Relaxed structures: P-3m1 BaMg2Sb2(10-11) on R-3m Ba3V2O8(01-12)

2 cells of BaMg2Sb2(10-11) on 2 of Ba3V2O8(01-12), with [1-210] along [20-2-1]; the film is strained by +4.3% and −1.0% in the plane and −0.3% along its normal. The learned potential PET-MAD placed the film on the substrate, for up to three pairs of terminations. DFT then relaxed up to 6 Å on each side of the interface, with the rest of the substrate held and the rest of the film rigid, and the same atoms of each slab alone.

The interface (36 Ba, 24 Mg, 64 O, 24 Sb and 16 V atoms), relaxed in r2SCAN+rVV10:
164
Lattice="5.7508 7.8337 0 -5.7508 7.8337 0 0 0 53.76" pbc="T T F"
O -0.013 6.183 7.138
O -0.013 14.017 7.138
Ba -2.883 5.485 7.707
Ba 2.868 5.485 7.707
O -0.033 1.034 7.947
O -0.033 8.868 7.947
V -0.01 7.279 8.429
V -0.01 15.112 8.429
O 1.462 3.849 9.238
O -1.462 3.852 9.243
O -1.462 11.685 9.243
O 1.462 11.683 9.238
O -4.303 7.022 9.376
O -1.448 7.007 9.398
O 1.448 7.022 9.376
O 4.303 7.007 9.398
Ba -2.868 9.367 9.468
Ba 2.883 9.367 9.468
V 0 3.64 10.115
V 0 11.474 10.115
O 0.001 2.114 10.874
O 0.001 9.947 10.874
Ba -2.874 5.387 11.223
Ba 2.877 5.387 11.223
O 0 4.824 11.362
O 0 12.658 11.362
O -2.877 8.113 11.794
O 2.874 8.113 11.794
Ba 0.001 7.557 11.952
Ba 0.001 15.391 11.952
O -2.874 10.846 12.291
O 2.877 10.846 12.291
V -2.875 9.316 13.017
V 2.875 9.316 13.017
O -4.274 5.928 13.711
O -1.476 5.928 13.711
O 1.476 5.928 13.711
O 4.274 5.927 13.711
Ba 0 3.612 13.853
Ba 0 11.446 13.853
O -4.274 9.13 13.996
O -1.476 9.13 13.996
O 1.476 9.13 13.996
O 4.275 9.13 13.996
V -2.875 5.742 14.69
V 2.875 5.742 14.69
O -2.875 4.199 15.412
O 2.875 4.199 15.412
Ba 0 7.494 15.703
Ba 0 15.327 15.703
O -2.875 6.955 15.906
O 2.875 6.955 15.906
O 0 2.38 16.312
O 0 10.214 16.312
Ba -2.875 9.675 16.515
Ba 2.875 9.675 16.515
O 0 5.136 16.806
O 0 12.97 16.806
V 0 3.593 17.528
V 0 11.427 17.528
O -4.352 8.038 18.222
O -1.399 8.038 18.222
O 1.399 8.038 18.222
O 4.352 8.038 18.222
Ba -2.875 5.723 18.364
Ba 2.875 5.723 18.364
O -1.399 3.407 18.507
O 1.399 3.407 18.507
O -1.399 11.241 18.507
O 1.399 11.241 18.507
V 0 0.019 19.201
V 0 7.852 19.201
O -0.018 6.316 19.911
O 0.011 14.156 19.921
Ba -2.863 9.594 20.22
Ba 2.879 9.589 20.323
O 0.012 1.226 20.427
O -0.019 9.057 20.423
O -2.837 4.441 20.83
O 2.876 4.477 20.849
Ba 0.022 3.966 21.02
Ba -0.009 11.791 20.986
O 2.756 7.196 21.238
O -2.87 7.159 21.334
V -2.847 5.616 22.081
V 2.864 5.713 22.051
Ba -5.512 7.757 22.746
O 1.454 10.262 22.737
O 1.376 2.433 22.822
Ba -0.094 7.773 22.765
O -1.512 10.123 22.773
O -1.376 5.394 22.936
O -1.413 13.428 22.929
O 1.441 5.521 22.979
O 1.447 13.242 22.955
O 4.053 9.501 23.063
V -2.948 9.874 23.723
V 2.618 9.817 23.918
O -3.078 8.268 24.111
Ba -0.164 11.757 24.519
O 1.793 8.503 24.724
Ba 0.178 4.086 24.771
O 2.92 11.125 24.979
O -2.828 10.881 25.112
Mg 1.057 7.937 26.501
Mg -2.531 3.783 26.89
Sb -1.717 6.603 27.194
Ba -2.586 10.159 27.615
Sb 0.794 10.595 27.696
Sb -0.285 2.169 27.821
Sb 2.769 6.045 27.769
Ba 0.48 14.3 27.857
Mg 0.2 5.01 28.709
Mg 2.992 8.86 28.795
Mg -2.131 6.946 30.182
Mg 0.56 10.9 30.458
Sb -1.96 9.765 31.131
Sb 1.005 13.755 31.128
Ba 0.343 1.718 31.348
Ba 3.231 5.586 31.317
Sb -0.234 5.287 31.598
Sb 2.642 9.204 31.598
Mg -2.785 4.217 32.422
Mg 0.09 8.134 32.422
Mg -2.273 10.102 33.973
Mg 0.602 14.019 33.973
Sb -4.823 9.026 34.793
Sb -1.948 12.943 34.793
Ba 0.328 4.82 35.033
Ba 3.203 8.737 35.033
Sb -3.144 4.533 35.275
Sb -0.268 8.449 35.275
Mg -2.82 7.379 36.099
Mg 0.055 11.296 36.099
Mg 0.568 1.513 37.649
Mg 3.443 5.43 37.649
Sb 0.893 4.354 38.469
Sb 3.768 8.271 38.469
Ba -2.582 4.065 38.709
Ba 0.293 7.982 38.709
Sb -3.179 7.694 38.951
Sb -0.303 11.611 38.951
Mg -2.855 10.541 39.775
Mg 0.021 14.457 39.775
Mg 0.533 4.675 41.325
Mg 3.408 8.592 41.325
Sb -2.018 3.599 42.146
Sb 0.858 7.516 42.146
Ba -2.617 7.227 42.386
Ba 0.258 11.144 42.386
Sb -3.217 10.851 42.65
Sb -0.341 14.768 42.65
Mg -0.027 1.951 43.451
Mg 2.848 5.868 43.451
Mg -2.466 3.958 44.951
Mg 0.409 7.875 44.951
Sb -2.086 6.758 45.842
Sb 0.789 10.675 45.842
Ba -2.639 10.367 46.073
Ba 0.237 14.283 46.073
Sb -0.357 2.267 46.312
Sb 2.518 6.184 46.312
Mg -0.022 5.079 46.617
Mg 2.853 8.996 46.617

The strained slab of P-3m1 BaMg2Sb2(10-11) alone (12 Ba, 24 Mg and 24 Sb atoms), relaxed in r2SCAN+rVV10:
60
Lattice="5.7508 7.8337 0 -5.7508 7.8337 0 0 0 33.6" pbc="T T F"
Mg -2.213 3.864 7.069
Mg 0.663 7.781 7.068
Sb -1.878 6.678 7.348
Sb 0.998 10.595 7.348
Ba -2.458 10.315 7.608
Ba 0.416 14.235 7.608
Sb -0.132 2.174 7.809
Sb 2.743 6.091 7.809
Mg 0.243 4.975 8.715
Mg 3.118 8.891 8.715
Mg -2.215 6.993 10.216
Mg 0.66 10.909 10.216
Sb -1.9 9.836 11.024
Sb 0.975 13.753 11.024
Ba 0.374 1.722 11.284
Ba 3.249 5.639 11.284
Sb -0.221 5.327 11.526
Sb 2.655 9.244 11.526
Mg -2.772 4.256 12.349
Mg 0.103 8.173 12.349
Mg -2.26 10.142 13.9
Mg 0.616 14.059 13.9
Sb -4.81 9.066 14.72
Sb -1.935 12.983 14.72
Ba 0.341 4.86 14.96
Ba 3.216 8.777 14.96
Sb -3.131 4.572 15.202
Sb -0.255 8.489 15.202
Mg -2.807 7.418 16.026
Mg 0.069 11.335 16.026
Mg 0.581 1.553 17.576
Mg 3.456 5.47 17.576
Sb 0.906 4.394 18.396
Sb 3.781 8.311 18.396
Ba -2.569 4.105 18.637
Ba 0.306 8.022 18.637
Sb -3.166 7.734 18.878
Sb -0.29 11.651 18.878
Mg -2.842 10.58 19.702
Mg 0.034 14.497 19.702
Mg 0.546 4.715 21.252
Mg 3.421 8.632 21.252
Sb -2.005 3.639 22.073
Sb 0.871 7.556 22.073
Ba -2.604 7.267 22.313
Ba 0.271 11.184 22.313
Sb -3.204 10.891 22.577
Sb -0.328 14.808 22.577
Mg -0.014 1.99 23.378
Mg 2.861 5.907 23.378
Mg -2.453 3.998 24.878
Mg 0.422 7.914 24.878
Sb -2.073 6.798 25.769
Sb 0.802 10.715 25.769
Ba -2.626 10.406 26
Ba 0.25 14.323 26
Sb -0.344 2.306 26.239
Sb 2.531 6.223 26.239
Mg -0.009 5.119 26.544
Mg 2.867 9.036 26.544
